Relaxed structures from a DFT study of interstitial F in amorphous In-Ga oxide (In:Ga = 3:1)

They can include metastable forms and reference structures, such as a clean host or a free molecule. Learned potentials proposed many of the starting structures, and made any amorphous part.

A periodic cell (FGa18In54O108, charge -1), relaxed in r2SCAN:
181
Lattice="13.2113 0 0 0 13.2113 0 0 0 13.2113" pbc="T T T"
In 5.124 2.668 0.081
In 6.28 7.597 0.203
O 12.393 11.522 0.227
O 1.809 12.061 0.206
O 11.639 1.124 0.418
O 1.015 1.445 0.56
O 3.075 3.602 0.584
O 9.586 3.609 0.621
O 12.16 8.774 0.585
In 8.529 9.974 0.642
In 7.82 0.443 0.715
In 5.455 11.126 0.762
O 7.681 6.057 0.897
O 1.607 6.951 1.118
O 12.23 5.482 1.154
In 0.733 10.54 1.245
In 2.757 0.363 1.268
O 5.854 4.069 1.4
In 3.304 8.257 1.354
In 10.887 12.394 1.363
O 7.346 11.691 1.546
Ga 12.891 1.713 1.852
O 5.045 7.055 1.899
O 7.578 8.449 1.852
O 6.64 1.61 1.984
O 10.197 7.123 1.966
O 4.805 9.665 2
O 4.428 12.455 2.078
O 9.292 0.203 2.228
Ga 0.346 6.221 2.216
Ga 2.645 3.423 2.326
In 10.707 4.585 2.281
O 9.818 10.569 2.258
Ga 5.057 5.336 2.484
Ga 8.461 6.715 2.468
In 11.215 8.98 2.592
O 2.228 9.844 2.581
O 12.22 0.178 2.836
O 3.604 1.821 2.782
O 11.643 2.778 2.784
O 1.075 2.6 2.994
In 7.273 3.37 3
O 12.773 10.393 3.036
O 8.819 4.848 3.11
O 3.379 4.917 3.089
O 12.828 7.653 3.186
O 1.782 12.751 3.183
Ga 8.523 11.822 3.297
In 5.456 0.619 3.401
In 6.177 8.886 3.368
In 3.393 11.293 3.643
O 0.786 5.284 3.747
O 6.177 4.946 3.908
In 10.597 1.109 4.016
In 1.091 8.907 4.133
O 8.187 7.278 4.226
O 2.903 7.814 4.247
In 0.014 12.053 4.197
O 8.805 2.34 4.251
O 7.124 12.724 4.327
In 2.289 1.216 4.4
O 11.272 5.051 4.4
O 7.863 10.095 4.45
O 9.908 12.299 4.456
In 12.972 3.602 4.552
O 10.722 8.668 4.652
O 4.934 10.368 4.725
O 6.006 2.224 4.78
O 4.031 13.164 4.847
In 2.51 5.831 4.864
O 5.679 7.675 4.938
In 11.908 6.947 5.023
Ga 8.961 8.701 5.105
O 1.413 10.726 5.212
In 9.718 3.922 5.419
O 11.383 2.501 5.543
In 6.894 6.131 5.502
O 3.133 3.895 5.629
In 7.67 1.188 5.733
O 1.01 2.23 5.682
O 12.176 12.944 5.712
Ga 4.865 3.239 5.819
O 0.515 7.655 5.762
In 4.164 8.639 5.845
In 6.666 11.133 5.925
F 1.91 13.171 6.224
In 10.303 12.04 6.448
O 8.732 5.515 6.486
O 0.574 4.627 6.573
O 5.862 4.551 6.609
O 9.381 0.606 6.79
O 3.229 6.723 6.781
O 8.903 8.383 6.947
O 6.277 13.05 6.928
In 4.156 0.061 6.97
In 12.807 1.215 7.023
O 8.476 2.882 6.988
O 11.339 6.384 6.98
Ga 1.932 3.358 7.09
O 4.209 2.103 7.203
O 5.689 9.75 7.303
In 1.43 11.106 7.272
O 2.999 9.407 7.375
O 8.311 11.236 7.437
In 1.542 7.945 7.518
O 6.395 6.809 7.687
Ga 9.692 6.843 7.699
Ga 12.686 5.421 7.77
O 11.23 10.88 7.794
In 4.598 5.673 7.984
O 3.229 11.838 8.048
In 7.65 4.454 8.112
Ga 9.611 1.82 8.248
O 0.396 12.704 8.303
O 1.057 2.168 8.356
Ga 6.516 8.465 8.382
O 0.357 9.529 8.352
O 11.44 1.828 8.496
O 2.982 4.24 8.508
In 9.569 9.842 8.557
Ga 4.165 10.322 8.744
O 0.571 6.582 8.778
In 7.205 12.626 8.816
O 11.911 4.538 9.126
O 5.892 4.263 9.202
O 8.891 5.931 9.165
O 10.487 7.944 9.216
In 4.408 2.661 9.289
Ga 1.58 0.393 9.548
O 8.827 0.629 9.489
O 5.391 11.618 9.515
O 8.837 3.224 9.554
O 7.853 9.007 9.593
In 12.467 11.34 9.592
O 6.06 1.264 9.712
O 5.251 8.816 9.743
O 3.352 0.885 9.769
In 12.527 8.098 9.76
In 12.799 2.787 9.96
O 4.12 6.306 10.017
In 2.07 5.493 10.084
O 3.038 9.709 10.177
In 10.238 4.596 10.311
O 10.398 10.646 10.331
O 1.218 12.094 10.684
In 8.751 7.459 10.787
Ga 3.748 8.051 10.844
O 7.663 11.918 10.809
In 7.659 1.991 10.89
In 6.393 10.282 10.861
O 11.738 12.895 10.897
O 0.831 1.428 10.985
O 1.082 4.036 11.037
O 1.971 7.329 11.014
O 12.906 9.692 11.05
In 9.676 12.555 11.034
In 4.861 0.084 11.104
In 5.649 5.144 11.077
O 4.304 3.495 11.347
O 11.243 3.117 11.399
O 6.86 6.764 11.527
O 12.293 6.941 11.56
In 2.492 10.884 11.757
O 7.139 3.804 12.001
O 9.595 5.752 11.954
O 4.59 11.456 12.124
In 2.182 2.673 12.164
In 11.226 10.056 12.236
O 9.089 1.156 12.322
In 0.065 13.176 12.332
O 6.36 1.032 12.462
O 9.608 8.554 12.463
In 0.702 7.794 12.576
O 4.338 7.976 12.608
O 3.675 1.132 12.705
Ga 10.492 2.299 12.825
O 6.722 9.667 12.8
O 9.718 11.517 12.947
Ga 8.331 4.763 13.025
O 1.929 9.385 13.136
In 10.982 6.931 13.204

A periodic cell (FGa18In54O108, charge -1), relaxed in HSE06:
181
Lattice="13.2113 0 0 0 13.2113 0 0 0 13.2113" pbc="T T T"
In 5.081 2.704 0.036
In 6.275 7.61 0.199
O 12.402 11.524 0.24
O 1.824 12.04 0.238
O 11.636 1.121 0.415
O 1.01 1.417 0.563
O 3.034 3.604 0.577
O 9.608 3.625 0.59
O 12.158 8.791 0.583
In 8.531 9.975 0.645
In 7.803 0.466 0.732
In 5.462 11.123 0.776
O 7.674 6.063 0.881
O 1.609 6.957 1.133
O 12.22 5.511 1.17
In 2.765 0.349 1.27
In 3.311 8.262 1.332
In 0.736 10.529 1.253
In 10.886 12.392 1.35
O 5.843 4.028 1.391
O 7.348 11.707 1.528
O 5.011 7.016 1.842
O 7.561 8.456 1.846
Ga 12.889 1.695 1.852
O 10.183 7.166 1.938
O 4.829 9.637 1.981
O 6.681 1.596 2.055
O 4.428 12.443 2.1
O 9.301 0.201 2.219
Ga 0.346 6.231 2.232
Ga 2.639 3.406 2.324
In 10.715 4.576 2.266
O 9.813 10.579 2.266
Ga 5.06 5.316 2.458
Ga 8.462 6.718 2.451
In 11.221 8.986 2.588
O 2.239 9.836 2.59
O 12.207 0.173 2.843
O 3.583 1.8 2.777
O 11.641 2.777 2.761
O 1.064 2.595 2.99
In 7.283 3.378 2.996
O 12.783 10.391 3.04
O 3.402 4.874 3.104
O 8.833 4.85 3.059
O 12.83 7.657 3.195
O 1.772 12.749 3.206
Ga 8.534 11.84 3.3
In 5.452 0.618 3.417
In 6.189 8.91 3.377
In 3.377 11.299 3.661
O 0.801 5.277 3.751
O 6.207 4.96 3.869
In 10.576 1.133 3.968
In 1.093 8.907 4.143
O 8.177 7.276 4.211
In 0.007 12.046 4.204
O 8.801 2.36 4.259
O 2.881 7.8 4.287
O 7.126 12.718 4.336
In 2.276 1.213 4.401
O 11.275 5.045 4.396
In 12.968 3.599 4.547
O 7.859 10.09 4.462
O 9.902 12.342 4.473
O 10.71 8.647 4.63
O 4.923 10.37 4.724
O 6 2.211 4.808
O 4.022 13.177 4.85
In 2.538 5.805 4.852
O 5.671 7.68 4.916
In 11.898 6.947 5.024
Ga 8.957 8.687 5.096
O 1.415 10.726 5.221
In 9.734 3.915 5.431
O 11.377 2.482 5.505
In 6.883 6.133 5.482
In 7.673 1.186 5.728
O 0.999 2.231 5.674
O 3.133 3.873 5.653
O 0.469 7.695 5.77
In 4.167 8.636 5.842
O 12.211 12.901 5.755
Ga 4.864 3.217 5.856
In 6.676 11.129 5.936
F 1.919 13.188 6.241
O 8.718 5.508 6.467
In 10.307 12.065 6.455
O 0.554 4.621 6.59
O 5.853 4.564 6.589
O 9.338 0.59 6.825
O 3.217 6.699 6.774
O 8.921 8.38 6.936
O 6.28 13.035 6.935
In 4.169 0.055 6.962
In 12.827 1.199 7.025
O 8.497 2.886 6.985
O 11.326 6.359 6.971
Ga 1.912 3.37 7.1
O 4.247 2.082 7.239
O 5.695 9.75 7.296
In 1.443 11.094 7.282
O 3.013 9.376 7.385
In 1.537 7.936 7.493
O 8.305 11.231 7.451
O 6.374 6.821 7.667
Ga 9.692 6.843 7.695
Ga 12.679 5.43 7.786
O 11.208 10.898 7.803
In 4.596 5.672 7.973
O 3.252 11.821 8.018
In 7.657 4.451 8.091
Ga 9.607 1.814 8.259
O 0.37 9.522 8.332
O 0.421 12.687 8.334
O 1.046 2.17 8.352
Ga 6.509 8.466 8.379
O 11.442 1.827 8.472
O 2.988 4.236 8.515
In 9.564 9.841 8.554
O 0.573 6.595 8.78
Ga 4.172 10.319 8.751
In 7.205 12.623 8.823
O 11.909 4.545 9.143
O 5.899 4.264 9.173
O 8.892 5.927 9.153
O 10.495 7.946 9.208
In 4.411 2.66 9.306
O 8.818 0.632 9.51
O 8.832 3.219 9.545
O 5.394 11.615 9.531
Ga 1.583 0.386 9.581
O 7.853 8.992 9.584
In 12.438 11.352 9.582
O 6.056 1.265 9.746
O 5.257 8.829 9.741
O 3.348 0.895 9.8
In 12.53 8.114 9.751
In 12.793 2.79 9.947
O 4.133 6.309 10.005
In 2.089 5.488 10.084
O 3.053 9.719 10.199
In 10.224 4.583 10.303
O 10.366 10.65 10.327
O 1.239 12.108 10.732
In 8.757 7.463 10.782
Ga 3.755 8.053 10.841
O 7.657 11.919 10.808
In 7.66 1.996 10.9
In 6.404 10.282 10.859
O 11.725 12.868 10.912
O 0.797 1.429 10.988
O 1.103 4.023 11.017
In 5.687 5.155 11.037
O 1.995 7.304 11.033
O 12.871 9.729 11.002
In 9.662 12.544 11.042
In 4.864 0.095 11.122
O 4.334 3.529 11.342
O 11.228 3.098 11.375
O 6.867 6.775 11.526
O 12.31 6.987 11.571
In 2.51 10.886 11.778
O 9.617 5.768 11.935
O 7.179 3.834 11.961
In 2.134 2.658 12.184
In 11.229 10.061 12.225
O 4.589 11.489 12.155
O 9.075 1.148 12.336
In 0.062 13.155 12.331
O 6.346 1.075 12.491
O 9.613 8.563 12.45
In 0.726 7.767 12.587
O 4.348 8.019 12.599
O 3.656 1.153 12.708
Ga 10.491 2.29 12.813
O 6.733 9.679 12.794
O 9.733 11.497 12.948
Ga 8.35 4.784 13.01
O 1.91 9.381 13.133
In 10.986 6.96 13.199
